Relaxed point defects in Mg2ZnS3 (Cmc21)

Each is one defect in a periodic cell, named by the atoms that it adds and removes. Nearby atoms may have rearranged, and its site needn't be the most stable one. Unless it was free, the lattice is the bulk crystal's, which may come from another functional.

One Mg vacancy (Mg47S72Zn24, charge -2), relaxed in r2SCAN+rVV10:
143
Lattice="0 -13.6597 6.3654 11.8345 6.8298 6.3654 -11.8345 6.8298 6.3654" pbc="T T T"
S -0.012 -1.064 2.345
S 1.901 2.237 2.432
S -1.908 2.237 2.458
Mg 1.947 -2.244 3.149
Mg 3.913 1.195 3.098
Zn 0.003 -5.725 3.203
Mg -1.941 -2.255 3.171
Zn 0.078 1.147 3.176
Mg -3.951 1.166 3.172
S -0.012 -5.745 5.538
S -0.02 1.046 5.549
S -5.937 4.484 5.546
S 5.936 4.487 5.534
S -1.923 -2.241 5.625
S 1.911 -2.243 5.612
S -4.017 1.179 5.625
S 4.032 1.174 5.593
S -1.912 4.597 5.614
S 1.915 4.615 5.598
Zn 0.092 -7.972 6.341
Mg 1.963 -4.578 6.347
Mg 3.967 -1.14 6.327
Mg -1.954 2.269 6.346
Mg 1.959 2.27 6.266
Mg -3.976 5.69 6.346
Mg 3.968 5.684 6.332
Mg -7.895 5.783 6.348
Mg -1.96 -4.566 6.365
Mg -3.971 -1.145 6.358
Zn 0 -1.123 6.369
Zn -5.929 2.313 6.376
Zn 5.921 2.301 6.354
Zn 0.008 5.718 6.351
Mg 7.895 5.703 6.351
S -0.002 -7.865 8.715
S -5.932 -4.485 8.715
S 5.931 -4.472 8.722
S 0.002 -1.067 8.718
S 1.912 2.243 8.744
S -5.926 2.345 8.721
S 5.927 2.362 8.707
S -0.001 5.78 8.703
S -5.894 9.193 8.715
S 5.916 9.194 8.719
S -4.012 -7.998 8.817
S 4.013 -7.996 8.816
S -1.918 -4.581 8.81
S 1.916 -4.584 8.8
S -7.839 -1.189 8.808
S -4.01 -1.172 8.801
S 4.014 -1.172 8.782
S 7.839 -1.177 8.809
S -9.92 2.234 8.818
S -1.915 2.246 8.798
S 9.923 2.24 8.806
S -7.817 5.652 8.812
S -4.008 5.654 8.8
S 4.01 5.665 8.786
S 7.828 5.663 8.802
S -1.905 9.079 8.811
S 1.917 9.083 8.808
Mg 1.944 -9.159 9.471
Mg -1.936 -9.097 9.519
Zn 5.915 -9.126 9.543
Mg 3.97 -5.687 9.536
Mg -1.959 -2.261 9.548
Mg 1.963 -2.263 9.535
Zn 0.007 1.125 9.534
Mg -3.968 1.151 9.546
Mg 3.961 1.159 9.507
Mg 7.875 1.15 9.545
Mg -1.953 4.572 9.534
Mg 1.955 4.562 9.508
Mg -3.972 7.987 9.539
Mg 3.968 7.987 9.547
Zn -5.932 -9.109 9.569
Mg -3.979 -5.674 9.561
Zn 0.001 -5.715 9.556
Mg 7.896 -5.662 9.573
Zn -5.928 -2.31 9.573
Zn 5.922 -2.293 9.559
Mg 9.906 -2.271 9.57
Mg -7.878 1.126 9.567
Zn -5.929 4.536 9.556
Zn 5.919 4.544 9.55
Zn 0.004 7.958 9.559
Mg -7.911 -5.646 9.662
Mg -9.884 -2.312 9.66
S 0.019 -5.747 11.906
S -5.898 -2.352 11.902
S 5.917 -2.335 11.903
S 0.012 1.068 11.872
S 4.006 1.183 11.948
S -5.903 4.473 11.906
S 5.909 4.478 11.893
S 1.91 4.59 11.949
S 0.014 7.889 11.902
S -7.856 -5.612 12.03
S -3.972 -5.643 11.999
S 4.026 -5.639 11.988
S 7.872 -5.621 12.015
S -9.93 -2.29 12.03
S -1.903 -2.223 11.989
S 1.924 -2.226 11.978
S 9.929 -2.223 12.001
S -7.813 1.152 12.008
S -3.988 1.179 11.989
S 7.817 1.177 11.988
S -1.899 4.591 11.977
S -3.992 8 11.99
S 4.003 7.991 11.991
S -1.903 11.411 11.998
S 1.914 11.413 11.998
Zn -5.974 -4.58 12.705
Mg -1.939 -4.55 12.731
Mg 1.974 -4.55 12.729
Mg 10.025 -4.575 12.725
Zn 5.951 -4.521 12.741
Mg -7.93 -1.229 12.717
Mg -3.972 -1.15 12.74
Mg 7.889 -1.153 12.737
Zn 0.011 -1.104 12.748
Mg 3.968 -1.126 12.744
Zn -5.915 2.286 12.74
Mg -1.934 2.267 12.737
Mg 1.96 2.272 12.729
Mg -3.952 5.678 12.73
Mg 3.951 5.669 12.743
Mg -1.94 9.099 12.727
Mg 1.962 9.112 12.738
Zn 0.008 12.647 12.703
Zn 5.906 2.299 12.75
Zn 0.013 5.711 12.752
S 0.004 -1.058 15.073
S 1.903 2.238 15.133
S 0.021 5.76 15.083
S -3.993 -1.155 15.185
S 4.004 -1.147 15.175
S -1.901 2.247 15.164
Mg -1.94 -2.25 15.926
Mg 1.957 -2.238 15.934
Zn 0.014 1.118 16.021
S 0.1 1.097 18.28
